Relaxed structures from a DFT study of the intrinsic stacking fault on (111) in a random fcc Ir0.667Ru0.333 alloy

They can include metastable forms and reference structures, such as a clean host or a free molecule. Learned potentials proposed many of the starting structures, and made any amorphous part.

The alloy (Ir48Ru24), relaxed in r2SCAN:
72
Lattice="8.1119 -4.6834 0 0 9.3668 0 -1.352 0.7806 13.2135" pbc="T T T"
Ir 5.396 -3.111 1.125
Ru 4.06 -0.791 1.115
Ir 6.763 -0.776 1.107
Ir 0.003 1.572 1.136
Ir 2.712 1.556 1.146
Ir 5.414 1.55 1.14
Ru 1.351 3.914 1.126
Ru 0.007 6.233 1.129
Ru 2.703 6.243 1.131
Ir 1.362 8.569 1.14
Ir 4.049 3.907 1.158
Ir 6.761 3.896 1.155
Ir 6.737 -2.341 3.35
Ir 2.736 -0.008 3.327
Ir 5.402 0.005 3.348
Ru 4.077 2.344 3.335
Ru 6.748 2.336 3.321
Ir 1.356 2.354 3.33
Ir -0.011 4.696 3.321
Ir 2.721 4.693 3.32
Ru 5.396 4.671 3.317
Ir 1.354 7.013 3.31
Ru 4.061 7.02 3.308
Ir -0.016 9.354 3.34
Ir 6.758 -3.885 5.533
Ir 2.737 -1.555 5.549
Ru 5.414 -1.539 5.543
Ru 4.073 0.768 5.531
Ru 6.747 0.767 5.541
Ru -0.017 3.121 5.549
Ir 2.71 3.111 5.541
Ir 5.398 3.103 5.528
Ir 1.343 5.459 5.533
Ir 4.064 5.473 5.545
Ir -0.013 7.793 5.532
Ir 1.351 0.786 5.55
Ir 5.395 -3.113 7.746
Ru 4.048 -0.792 7.748
Ir 6.755 -0.791 7.73
Ru 0.008 1.57 7.738
Ir 5.396 1.558 7.748
Ir 1.359 3.902 7.742
Ir -0.005 6.241 7.744
Ir 1.371 -0.78 7.76
Ir 2.717 1.559 7.751
Ru 4.051 3.913 7.755
Ir 6.755 3.908 7.752
Ru 2.715 6.249 7.753
Ir 1.368 2.33 9.946
Ir 2.724 4.694 9.938
Ir 5.396 4.666 9.945
Ir 0.005 9.362 9.944
Ru 4.043 -2.308 9.968
Ir 6.74 -2.336 9.953
Ru 2.732 -0.014 9.977
Ir 5.376 0.008 9.984
Ru 4.066 2.327 9.966
Ru 6.743 2.33 9.974
Ir -0.016 4.706 9.962
Ir 1.372 7.038 9.959
Ir 6.757 -3.89 12.144
Ir 1.368 0.77 12.144
Ir 2.711 3.116 12.143
Ir 5.409 3.107 12.143
Ir 4.05 5.481 12.138
Ru 2.709 -1.555 12.158
Ru 5.393 -1.549 12.152
Ru 4.056 0.769 12.153
Ru 6.753 0.783 12.166
Ir -0.011 3.136 12.151
Ir 1.342 5.473 12.169
Ir -0.003 7.798 12.165

The alloy (Ir48Ru24), relaxed in r2SCAN:
72
Lattice="8.1119 -4.6834 0 0 9.3668 0 0 -1.5611 13.2131" pbc="T T T"
Ir 6.74 -3.898 1.137
Ir 2.716 -1.576 1.128
Ru 5.404 -1.565 1.127
Ir 8.108 -1.554 1.132
Ir 1.352 0.79 1.131
Ir 4.062 0.776 1.133
Ru 2.703 3.134 1.139
Ru 1.355 5.454 1.133
Ru 4.055 5.464 1.143
Ir 0.001 7.793 1.143
Ir 6.763 0.767 1.151
Ir 5.4 3.125 1.155
Ir 4.072 -2.344 3.317
Ir 6.757 -2.333 3.346
Ir 2.712 0.002 3.346
Ru 5.417 -0.001 3.33
Ru 8.105 0.003 3.325
Ir 4.066 2.349 3.337
Ru 6.756 2.339 3.325
Ir 1.344 2.354 3.341
Ir 2.702 4.687 3.309
Ru 5.407 4.686 3.33
Ir 1.343 7.018 3.334
Ir 8.101 -4.685 3.357
Ru 6.761 -3.879 5.521
Ir 2.706 -1.553 5.54
Ru 5.431 -1.57 5.511
Ru 8.097 -1.571 5.514
Ru 1.334 0.785 5.538
Ir 4.071 0.774 5.531
Ir 6.753 0.761 5.508
Ir 2.696 3.117 5.535
Ir 5.418 3.136 5.528
Ir 8.11 3.14 5.526
Ir 1.336 5.45 5.522
Ir 4.091 5.471 5.541
Ru 5.401 -3.136 7.738
Ir 8.106 -3.131 7.72
Ru 1.356 -0.773 7.733
Ir 4.068 -0.787 7.742
Ir 6.745 -0.787 7.737
Ir 2.71 1.563 7.732
Ir 8.109 1.563 7.742
Ir 1.35 3.902 7.734
Ru 4.069 3.911 7.745
Ir 6.746 3.911 7.732
Ru 5.398 1.564 7.755
Ir 2.722 6.247 7.751
Ir 8.098 -4.684 9.938
Ir 2.717 -0.011 9.943
Ru 5.419 -0.003 9.937
Ir 4.078 2.348 9.935
Ir 6.752 2.327 9.939
Ir 2.719 4.693 9.944
Ru 5.399 4.706 9.948
Ir 1.356 7.023 9.939
Ru 4.077 -2.347 9.955
Ir 6.732 -2.337 9.962
Ru 8.097 -0.01 9.959
Ir 1.338 2.355 9.954
Ir 2.731 -1.582 12.144
Ir 6.758 0.745 12.135
Ru 6.724 -3.875 12.172
Ru 5.415 -1.594 12.158
Ru 8.102 -1.565 12.162
Ir 1.341 0.801 12.157
Ir 4.067 0.773 12.159
Ir 2.698 3.129 12.185
Ir 8.106 3.135 12.151
Ir 5.398 3.156 12.156
Ir 1.349 5.436 12.159
Ru 4.087 5.472 12.162

The alloy (Ir48Ru24), relaxed in r2SCAN:
72
Lattice="8.1119 -4.6834 0 0 9.3668 0 1.352 0.7806 13.213" pbc="T T T"
Ru 5.404 -1.579 1.132
Ir 8.109 -1.543 1.125
Ir 1.356 0.797 1.134
Ir 4.078 0.781 1.138
Ir 6.77 0.771 1.148
Ru 1.361 5.454 1.142
Ir 6.728 5.479 1.149
Ir 2.725 7.784 1.132
Ir 5.401 3.127 1.163
Ir 8.111 3.109 1.163
Ru 2.706 3.153 1.153
Ru 4.054 5.468 1.151
Ir 8.102 -3.122 3.339
Ir 4.069 -0.781 3.321
Ir 2.711 1.568 3.335
Ru 5.42 1.566 3.35
Ir 1.349 3.914 3.346
Ir 4.068 3.907 3.328
Ru 6.757 3.896 3.34
Ir 2.706 6.242 3.326
Ru 5.411 6.243 3.325
Ir 1.341 8.581 3.329
Ir 6.762 -0.772 3.35
Ru 8.106 1.559 3.354
Ir 5.421 -1.557 5.543
Ru 8.11 -1.552 5.535
Ir 1.351 0.791 5.544
Ir 4.059 0.786 5.536
Ru 6.765 0.776 5.513
Ru 2.694 3.125 5.542
Ir 5.408 3.116 5.525
Ir 8.103 3.105 5.53
Ru 1.341 5.454 5.518
Ir 4.048 5.458 5.528
Ir 6.758 5.466 5.534
Ir 2.696 7.797 5.54
Ir 8.095 -3.107 7.727
Ir 4.078 -0.78 7.739
Ru 6.758 -0.793 7.715
Ru 2.707 1.574 7.712
Ir 5.424 1.554 7.738
Ir 8.094 1.552 7.721
Ir 1.342 3.892 7.696
Ir 4.062 3.898 7.719
Ru 6.749 3.903 7.734
Ir 2.696 6.238 7.729
Ru 5.425 6.247 7.728
Ir 1.344 8.588 7.74
Ru 6.75 -2.325 9.941
Ir 2.711 -0.005 9.931
Ru 5.429 -0.008 9.946
Ir 1.337 2.341 9.93
Ir 4.068 2.335 9.933
Ru 6.77 2.332 9.935
Ir 2.692 4.7 9.944
Ir 5.427 4.691 9.925
Ir 8.102 4.664 9.931
Ru 1.34 7.016 9.948
Ir 4.075 7.038 9.932
Ir 8.088 0.005 9.951
Ru 5.434 -1.549 12.145
Ru 8.084 -1.536 12.148
Ir 1.349 0.794 12.14
Ir 4.078 0.764 12.135
Ru 6.764 0.758 12.131
Ir 8.113 3.096 12.137
Ru 1.341 5.46 12.142
Ir 6.754 5.496 12.145
Ir 2.693 3.137 12.151
Ir 5.417 3.113 12.15
Ir 4.048 5.469 12.163
Ir 2.703 7.786 12.15

The alloy (Ir48Ru24), relaxed in r2SCAN:
72
Lattice="8.1119 -4.6834 0 0 9.3668 0 -1.352 0.7806 13.2136" pbc="T T T"
Ru 5.4 -1.574 1.109
Ir 1.359 0.792 1.131
Ir 4.072 0.776 1.128
Ir 6.765 0.771 1.133
Ir -0.003 3.133 1.122
Ru 2.705 3.141 1.134
Ir 5.398 3.128 1.146
Ru 1.363 5.456 1.121
Ru 4.047 5.468 1.129
Ir 6.731 5.478 1.134
Ir 0.002 7.798 1.145
Ir 2.723 7.785 1.127
Ru 5.415 -3.122 3.343
Ir 4.084 -0.781 3.34
Ir 2.705 1.576 3.343
Ir 1.338 3.917 3.342
Ir 4.071 3.911 3.32
Ru 6.749 3.895 3.347
Ir 2.705 6.241 3.321
Ir 1.335 8.578 3.336
Ir 6.753 -0.769 3.366
Ir -0.024 1.564 3.356
Ru 5.428 1.564 3.356
Ru -0.018 6.243 3.351
Ir 4.066 -2.335 5.547
Ru 6.761 -2.333 5.539
Ir -0.005 0.019 5.529
Ir 2.709 0.002 5.547
Ru 5.413 -0.003 5.537
Ru 1.34 2.347 5.547
Ir 4.054 2.338 5.533
Ir 6.756 2.333 5.512
Ru -0.008 4.678 5.534
Ir 2.693 4.679 5.541
Ir 5.405 4.694 5.529
Ir 1.345 7.019 5.531
Ir 5.405 -3.116 7.732
Ir 1.366 -0.785 7.745
Ru 4.058 -0.786 7.735
Ir 6.76 -0.787 7.704
Ru 0.004 1.565 7.712
Ir 2.707 1.556 7.741
Ir 5.401 1.557 7.738
Ir 1.359 3.898 7.715
Ru 4.057 3.904 7.739
Ir 6.76 3.906 7.743
Ir 0.004 6.237 7.733
Ru 2.714 6.245 7.738
Ru 4.042 -2.32 9.919
Ir 6.745 -2.343 9.92
Ir 0.007 -0.003 9.921
Ru 2.731 -0.015 9.927
Ir 5.378 0 9.941
Ir 1.367 2.329 9.923
Ru 4.067 2.332 9.914
Ru 6.745 2.329 9.934
Ir -0.015 4.696 9.938
Ir 2.726 4.686 9.91
Ir 5.398 4.666 9.917
Ir 1.374 7.033 9.922
Ir 6.755 -3.891 12.132
Ru 2.733 -1.552 12.132
Ru 5.384 -1.535 12.143
Ir 1.372 0.766 12.127
Ru 4.063 0.754 12.128
Ru 6.753 0.78 12.135
Ir -0.013 3.139 12.139
Ir 2.71 3.112 12.14
Ir 5.409 3.094 12.124
Ir 4.052 5.49 12.135
Ir 0.002 7.785 12.143
Ir 1.347 5.472 12.154

The alloy (Ir48Ru24), relaxed in r2SCAN:
72
Lattice="8.1119 -4.6834 0 0 9.3668 0 0 -1.5611 13.2127" pbc="T T T"
Ir 6.732 -3.891 1.122
Ir 2.721 -1.58 1.115
Ru 5.404 -1.58 1.106
Ir 1.355 0.793 1.124
Ir 4.07 0.776 1.117
Ir 6.766 0.77 1.118
Ir 0.001 3.134 1.113
Ru 2.702 3.144 1.124
Ir 5.396 3.124 1.144
Ru 1.36 5.457 1.119
Ru 4.054 5.466 1.12
Ir -0.001 7.797 1.137
Ru 5.41 -3.121 3.321
Ir 8.092 -3.124 3.342
Ir 1.336 -0.791 3.335
Ir 4.082 -0.783 3.326
Ir 6.753 -0.77 3.35
Ir 2.708 1.569 3.331
Ru 5.423 1.565 3.337
Ru 8.1 1.561 3.329
Ir 1.341 3.915 3.325
Ir 4.07 3.91 3.322
Ru 6.751 3.893 3.326
Ir 2.704 6.239 3.316
Ir 8.108 -4.661 5.535
Ru 5.428 -0.017 5.542
Ru 8.095 -0.019 5.543
Ir 4.066 2.333 5.539
Ir 6.746 2.323 5.523
Ir 2.695 4.674 5.538
Ir 5.415 4.696 5.549
Ir 1.337 7.007 5.525
Ir 4.092 -2.338 5.552
Ru 6.76 -2.321 5.55
Ir 2.705 0.005 5.551
Ru 1.335 2.341 5.557
Ir 6.749 -3.902 7.733
Ir 2.716 -1.565 7.743
Ru 5.407 -1.568 7.749
Ir 8.105 -1.567 7.724
Ru 1.354 0.781 7.724
Ir 4.062 0.776 7.73
Ir 6.751 0.769 7.735
Ir 2.71 3.125 7.723
Ru 5.407 3.126 7.746
Ir 8.108 3.123 7.722
Ir 1.355 5.46 7.726
Ru 4.065 5.466 7.761
Ir 8.102 -4.677 9.928
Ru 4.068 -2.345 9.924
Ir 6.745 -2.336 9.937
Ir 2.718 -0.003 9.934
Ru 5.416 -0.01 9.921
Ru 8.105 -0.003 9.94
Ir 4.066 2.349 9.925
Ir 6.756 2.339 9.923
Ir 1.346 2.35 9.933
Ir 2.711 4.694 9.929
Ru 5.402 4.694 9.927
Ir 1.358 7.025 9.938
Ru 6.724 -3.87 12.115
Ir 2.731 -1.58 12.119
Ru 5.415 -1.588 12.095
Ru 8.096 -1.559 12.111
Ir 6.759 0.747 12.11
Ir 1.34 0.802 12.142
Ir 4.067 0.771 12.126
Ir 2.702 3.134 12.147
Ir 8.106 3.136 12.125
Ir 5.4 3.157 12.127
Ir 1.353 5.443 12.129
Ru 4.092 5.479 12.115

The alloy (Ir48Ru24), relaxed in r2SCAN:
72
Lattice="8.1119 -4.6834 0 0 9.3668 0 1.352 0.7806 13.2137" pbc="T T T"
Ru 5.402 -1.58 1.074
Ir 8.106 -1.546 1.095
Ir 1.359 0.791 1.118
Ir 4.076 0.771 1.11
Ir 6.764 0.763 1.105
Ru 2.701 3.144 1.104
Ir 5.393 3.125 1.136
Ir 8.111 3.106 1.131
Ru 1.362 5.451 1.1
Ru 4.051 5.472 1.1
Ir 6.724 5.482 1.116
Ir 2.727 7.779 1.102
Ir 8.091 -3.127 3.335
Ir 4.081 -0.782 3.317
Ir 6.756 -0.771 3.333
Ir 2.706 1.57 3.32
Ru 5.421 1.562 3.329
Ru 8.1 1.565 3.323
Ir 1.343 3.915 3.317
Ir 4.07 3.906 3.313
Ru 6.752 3.888 3.318
Ir 2.707 6.243 3.303
Ru 5.415 6.238 3.315
Ir 1.335 8.578 3.325
Ru 6.766 -2.323 5.526
Ir 2.705 0.004 5.54
Ru 5.426 -0.008 5.518
Ru 8.098 -0.016 5.528
Ru 1.337 2.344 5.541
Ir 4.065 2.336 5.529
Ir 6.752 2.325 5.52
Ir 2.693 4.676 5.524
Ir 5.414 4.699 5.531
Ir 8.111 4.703 5.52
Ir 1.337 7.01 5.523
Ir 4.084 7.031 5.541
Ir 8.102 -1.567 7.716
Ru 1.358 0.793 7.731
Ir 4.075 0.774 7.742
Ir 6.745 0.776 7.747
Ir 2.711 3.124 7.727
Ir 8.103 3.127 7.743
Ir 1.346 5.465 7.731
Ir 6.74 5.477 7.731
Ru 5.4 -1.571 7.753
Ru 5.404 3.127 7.757
Ru 4.075 5.476 7.758
Ir 2.727 7.809 7.753
Ir 8.106 -3.116 9.928
Ru 4.07 -0.782 9.937
Ir 2.715 1.557 9.916
Ru 5.416 1.557 9.937
Ir 1.347 3.914 9.945
Ir 4.069 3.908 9.916
Ir 6.756 3.896 9.923
Ir 2.713 6.252 9.934
Ru 5.408 6.257 9.933
Ir 1.355 8.582 9.92
Ir 6.751 -0.773 9.958
Ru 8.107 1.555 9.956
Ru 5.415 -1.558 12.119
Ru 8.098 -1.549 12.132
Ir 1.346 0.782 12.133
Ir 4.068 0.77 12.112
Ru 6.761 0.771 12.108
Ir 2.691 3.129 12.145
Ir 5.407 3.112 12.135
Ir 8.11 3.102 12.132
Ru 1.343 5.46 12.123
Ir 4.056 5.47 12.141
Ir 6.754 5.476 12.132
Ir 2.711 7.795 12.134

The alloy (Ir48Ru24), relaxed in r2SCAN:
72
Lattice="8.1119 -4.6834 0 0 9.3668 0 -1.352 0.7806 13.2126" pbc="T T T"
Ru 4.061 -0.788 1.135
Ru 6.761 -0.78 1.143
Ir 0 1.563 1.135
Ir 5.409 1.556 1.128
Ir 1.357 3.909 1.15
Ru 4.049 3.909 1.128
Ir 6.756 3.899 1.117
Ir 0.008 6.24 1.136
Ru 2.707 6.239 1.121
Ir 5.398 6.247 1.145
Ir 1.363 8.573 1.129
Ir 2.708 1.562 1.154
Ir 6.772 -2.331 3.338
Ir 0.01 0.01 3.345
Ir 2.7 -0.002 3.333
Ir 5.425 -0.016 3.317
Ir 6.78 2.332 3.337
Ru 1.361 2.361 3.346
Ir 4.028 2.366 3.331
Ru 0.025 4.684 3.313
Ru 2.676 4.687 3.298
Ir 5.388 4.686 3.33
Ru 1.363 6.997 3.311
Ir 4.036 7.021 3.321
Ir 2.705 -1.559 5.526
Ru 5.419 -1.579 5.549
Ru 1.345 0.803 5.55
Ir 4.036 0.785 5.548
Ir 6.76 0.769 5.531
Ir 0.011 3.102 5.538
Ru 2.684 3.109 5.541
Ir 5.404 3.132 5.536
Ir 1.359 5.45 5.526
Ir 4.068 5.461 5.541
Ir 0.006 7.823 5.532
Ru 6.765 -3.89 5.562
Ru 5.421 -3.114 7.746
Ir 1.358 -0.764 7.743
Ir 6.76 -0.8 7.734
Ru 0.006 1.567 7.729
Ru 2.67 1.578 7.727
Ir 5.391 1.564 7.748
Ir 4.06 -0.789 7.751
Ru 1.36 3.88 7.752
Ir 4.042 3.906 7.752
Ir 6.756 3.932 7.753
Ir 0.016 6.233 7.755
Ir 2.716 6.232 7.769
Ir 6.741 -2.367 9.948
Ir 5.403 -0.01 9.946
Ir 1.357 2.355 9.93
Ir 2.694 -0.013 9.951
Ir 4.057 2.372 9.956
Ir 6.769 2.358 9.979
Ir 0.031 4.697 9.962
Ru 2.709 4.709 9.964
Ru 5.405 4.692 9.981
Ru 1.364 7.006 9.983
Ru 4.04 6.998 9.959
Ir -0.013 9.358 9.965
Ir 5.406 -1.566 12.146
Ir 2.706 3.137 12.147
Ru 5.412 3.133 12.145
Ir 4.055 5.462 12.138
Ru 6.757 5.452 12.14
Ir 1.341 0.771 12.155
Ir 4.056 0.785 12.16
Ir 6.763 0.791 12.157
Ir 0.001 3.125 12.153
Ru 1.352 5.473 12.158
Ru -0.001 7.802 12.163
Ir 2.69 7.796 12.157

The alloy (Ir48Ru24), relaxed in r2SCAN:
72
Lattice="8.1119 -4.6834 0 0 9.3668 0 0 -1.5611 13.2133" pbc="T T T"
Ir 6.751 -3.901 1.127
Ir 2.712 -1.569 1.14
Ru 5.413 -1.569 1.14
Ir 1.351 0.786 1.149
Ir 6.758 0.774 1.121
Ru 0 3.117 1.144
Ru 5.4 3.125 1.142
Ir 8.103 3.121 1.113
Ir 1.359 5.455 1.128
Ru 4.053 5.456 1.14
Ir 4.062 0.781 1.155
Ir 2.709 3.127 1.158
Ir 4.054 -2.342 3.325
Ir 6.77 -2.34 3.324
Ir 5.392 0.008 3.338
Ru 1.362 2.346 3.324
Ru 4.045 2.343 3.321
Ir 6.75 2.346 3.333
Ir 0.009 4.678 3.335
Ru 2.708 4.676 3.32
Ir 5.399 4.679 3.325
Ir 1.361 7.031 3.348
Ir 0.01 0.007 3.352
Ru 2.705 0.01 3.354
Ru 6.77 -3.923 5.536
Ir 5.384 -1.554 5.537
Ru 2.701 -1.529 5.529
Ir 1.367 0.761 5.527
Ru 4.027 0.769 5.522
Ir 6.756 0.792 5.535
Ir 0.002 3.107 5.523
Ir 2.712 3.104 5.502
Ir 5.417 3.119 5.528
Ir 1.365 5.48 5.523
Ir 4.057 5.466 5.52
Ru 0.005 7.826 5.537
Ir 5.411 -3.133 7.745
Ru 1.358 -0.777 7.722
Ru 4.026 -0.766 7.722
Ir 6.742 -0.777 7.737
Ir 0 1.544 7.727
Ru 2.715 1.54 7.736
Ir 5.399 1.568 7.744
Ir 8.106 1.592 7.746
Ir 1.364 3.895 7.745
Ru 6.771 3.91 7.738
Ir 2.705 6.257 7.732
Ir 4.07 3.891 7.759
Ir 8.099 -4.703 9.939
Ir 6.753 -2.352 9.948
Ir 4.049 -2.35 9.944
Ir 2.71 0.011 9.921
Ir 5.407 0.026 9.948
Ru 4.06 2.358 9.95
Ru 5.396 4.662 9.936
Ir 1.378 2.347 9.951
Ru 6.758 2.355 9.956
Ir 0.01 4.698 9.959
Ru 2.718 4.665 9.956
Ir 1.344 7.023 9.952
Ru 2.711 3.141 12.15
Ru 8.098 3.095 12.147
Ir 6.756 -3.916 12.165
Ir 2.685 -1.57 12.154
Ir 5.411 -1.563 12.159
Ir 1.347 0.785 12.167
Ir 4.069 0.805 12.156
Ru 6.772 0.807 12.161
Ir 0.014 3.131 12.161
Ir 5.407 3.109 12.154
Ir 4.041 5.438 12.16
Ru 1.347 5.459 12.16

The alloy (Ir48Ru24), relaxed in r2SCAN:
72
Lattice="8.1119 -4.6834 0 0 9.3668 0 1.352 0.7806 13.2128" pbc="T T T"
Ru 5.421 -1.574 1.144
Ir 1.353 0.796 1.144
Ir 4.06 0.791 1.147
Ir 6.758 0.777 1.132
Ir 8.096 3.125 1.111
Ir 1.375 5.451 1.144
Ir 6.746 5.469 1.133
Ir 2.718 7.782 1.141
Ru 8.116 -1.555 1.157
Ir 2.714 3.137 1.167
Ru 5.395 3.134 1.152
Ru 4.049 5.455 1.165
Ir 8.127 -3.114 3.346
Ir 4.056 -0.774 3.332
Ir 6.772 -0.785 3.328
Ir 5.397 1.571 3.344
Ir 8.126 1.554 3.33
Ru 1.363 3.899 3.342
Ru 4.05 3.902 3.341
Ir 6.751 3.901 3.331
Ru 2.707 6.235 3.321
Ir 5.396 6.239 3.321
Ir 1.362 8.593 3.341
Ru 2.708 1.572 3.368
Ir 5.409 -1.557 5.539
Ru 8.115 -1.57 5.532
Ru 1.355 0.79 5.537
Ru 4.048 0.792 5.537
Ir 6.747 0.784 5.544
Ir 2.704 3.109 5.517
Ru 5.396 3.119 5.535
Ir 8.11 3.127 5.54
Ir 1.349 5.451 5.517
Ir 4.054 5.453 5.523
Ir 6.764 5.462 5.542
Ir 2.705 7.815 5.531
Ru 8.127 -3.117 7.712
Ir 4.056 -0.758 7.721
Ir 6.762 -0.794 7.734
Ru 2.711 1.571 7.697
Ru 5.367 1.582 7.698
Ir 8.092 1.561 7.733
Ir 1.354 3.874 7.713
Ru 4.064 3.871 7.714
Ir 6.743 3.907 7.733
Ir 2.72 6.233 7.741
Ir 1.346 8.622 7.732
Ir 5.421 6.232 7.757
Ru 6.748 -2.362 9.931
Ir 2.694 -0.005 9.941
Ir 5.4 -0.013 9.937
Ir 8.107 -0.01 9.935
Ir 1.338 2.325 9.928
Ir 4.064 2.352 9.909
Ir 6.761 2.368 9.935
Ir 2.731 4.695 9.943
Ru 5.413 4.704 9.936
Ir 1.359 7.038 9.95
Ru 8.11 4.697 9.952
Ru 4.067 6.999 9.953
Ir 5.393 -1.58 12.146
Ru 1.342 0.756 12.13
Ir 4.038 0.776 12.147
Ir 6.765 0.783 12.146
Ir 5.421 3.142 12.143
Ru 8.127 3.144 12.14
Ru 4.059 5.48 12.132
Ir 6.761 5.451 12.14
Ru 2.701 7.808 12.141
Ir 8.108 -1.574 12.152
Ir 2.697 3.124 12.158
Ir 1.361 5.471 12.154

The alloy (Ir48Ru24), relaxed in r2SCAN:
72
Lattice="8.1119 -4.6834 0 0 9.3668 0 -1.352 0.7806 13.2133" pbc="T T T"
Ru 5.422 -1.575 1.133
Ir 1.347 0.787 1.128
Ir 4.059 0.785 1.145
Ir 6.759 0.779 1.119
Ru -0.001 3.125 1.135
Ir 2.711 3.139 1.145
Ru 5.397 3.131 1.129
Ir 1.367 5.457 1.136
Ru 4.053 5.461 1.132
Ir 6.747 5.466 1.13
Ir -0.017 7.806 1.11
Ir 2.717 7.788 1.131
Ir 4.048 -0.778 3.342
Ir 6.774 -0.801 3.329
Ir 5.379 1.586 3.334
Ru 1.372 3.895 3.342
Ru 4.027 3.903 3.343
Ir 6.743 3.909 3.338
Ir 0.017 6.235 3.339
Ru 2.71 6.22 3.33
Ir 5.387 6.241 3.334
Ir 1.363 -0.763 3.359
Ir 0.013 1.571 3.35
Ru 2.708 1.578 3.373
Ir 4.059 -2.339 5.527
Ru 2.698 0.012 5.54
Ir 5.397 -0.002 5.532
Ir 1.352 2.335 5.542
Ru 4.041 2.339 5.532
Ir 6.749 2.349 5.523
Ir 0 4.677 5.532
Ir 2.706 4.677 5.524
Ir 5.41 4.685 5.541
Ir 1.352 7.041 5.526
Ru 6.765 -2.348 5.556
Ru -0.001 0.013 5.555
Ru 5.415 -3.125 7.731
Ir 1.354 -0.768 7.719
Ir 4.053 -0.782 7.738
Ir 6.767 -0.796 7.723
Ru 0.003 1.562 7.705
Ru 2.694 1.565 7.706
Ir 5.396 1.563 7.729
Ru 1.359 3.891 7.734
Ir 4.052 3.901 7.734
Ir 6.767 3.917 7.742
Ir 0.012 6.236 7.749
Ir 2.714 6.234 7.755
Ir 6.746 -2.369 9.912
Ir 2.698 -0.009 9.921
Ir 5.403 -0.015 9.934
Ir 1.36 2.348 9.892
Ir 4.055 2.37 9.925
Ir 6.768 2.36 9.946
Ir 0.035 4.686 9.929
Ru 2.708 4.702 9.922
Ru 5.403 4.7 9.925
Ru 1.371 7.004 9.937
Ru 4.048 6.999 9.907
Ir -0.011 9.366 9.939
Ir 5.405 -1.571 12.145
Ir 1.336 0.774 12.136
Ir 4.059 0.781 12.135
Ir 6.771 0.789 12.144
Ir -0.003 3.127 12.143
Ir 2.718 3.143 12.138
Ru 5.422 3.141 12.143
Ru 6.753 5.441 12.122
Ru 1.356 5.479 12.123
Ir 4.057 5.455 12.128
Ru -0.008 7.803 12.13
Ir 2.688 7.784 12.141

The alloy (Ir48Ru24), relaxed in r2SCAN:
72
Lattice="8.1119 -4.6834 0 0 9.3668 0 0 -1.5611 13.213" pbc="T T T"
Ir 6.753 -3.898 1.121
Ir 2.716 -1.58 1.123
Ru 5.421 -1.571 1.123
Ir 1.352 0.792 1.121
Ir 4.059 0.783 1.131
Ir 6.754 0.774 1.113
Ru 0.001 3.124 1.126
Ir 2.711 3.134 1.138
Ru 5.395 3.13 1.12
Ir 8.096 3.125 1.1
Ir 1.365 5.455 1.125
Ru 4.05 5.457 1.128
Ir 5.389 -3.128 3.328
Ir 1.363 -0.773 3.339
Ir 4.054 -0.779 3.332
Ir 6.776 -0.795 3.316
Ir 0.009 1.567 3.336
Ir 5.389 1.582 3.327
Ru 1.371 3.905 3.324
Ru 4.033 3.908 3.316
Ir 6.742 3.903 3.328
Ir 0.017 6.236 3.336
Ru 2.711 6.225 3.314
Ru 2.71 1.579 3.352
Ir 4.06 -2.341 5.523
Ir 1.368 2.315 5.542
Ir 6.75 2.351 5.532
Ir 0.002 4.663 5.527
Ir 2.716 4.659 5.526
Ir 5.419 4.677 5.542
Ir 1.36 7.044 5.529
Ru 6.774 -2.364 5.553
Ru 0.006 0.017 5.573
Ru 2.695 0.033 5.556
Ir 5.386 0.007 5.552
Ru 4.029 2.323 5.556
Ru 6.766 -3.905 7.734
Ir 2.707 -1.551 7.715
Ir 5.411 -1.564 7.722
Ru 1.358 0.78 7.72
Ru 4.041 0.79 7.726
Ir 6.75 0.787 7.742
Ir 0.005 3.105 7.72
Ir 8.108 3.135 7.731
Ir 4.062 5.449 7.75
Ir 1.358 5.452 7.739
Ru 2.709 3.112 7.752
Ir 5.4 3.121 7.756
Ir 8.102 -4.687 9.921
Ir 4.055 -2.353 9.94
Ir 6.758 -2.349 9.933
Ir 2.709 0.012 9.905
Ir 5.406 0.022 9.934
Ir 1.367 2.349 9.918
Ru 4.056 2.352 9.914
Ru 6.753 2.353 9.946
Ir 0.002 4.695 9.949
Ru 2.711 4.675 9.933
Ru 5.403 4.676 9.916
Ir 1.345 7.024 9.952
Ir 6.755 -3.916 12.135
Ir 2.685 -1.566 12.131
Ir 5.414 -1.56 12.135
Ir 1.347 0.789 12.134
Ir 4.067 0.811 12.123
Ru 6.776 0.813 12.119
Ir 0.016 3.134 12.137
Ru 2.713 3.145 12.105
Ir 5.405 3.114 12.107
Ru 8.097 3.093 12.11
Ir 4.041 5.435 12.124
Ru 1.344 5.463 12.108
